Relaxed crystal structures

ZrOsP (Pnma), relaxed in r2SCAN:
{"group": "Pnma", "cell": {"a": 6.457, "b": 3.913, "c": 7.3}, "sites": [["Zr", "4c", 0.0195, 0.25, 0.6789], ["Os", "4c", 0.1522, 0.25, 0.061], ["P", "4c", 0.7781, 0.25, 0.1223]]}
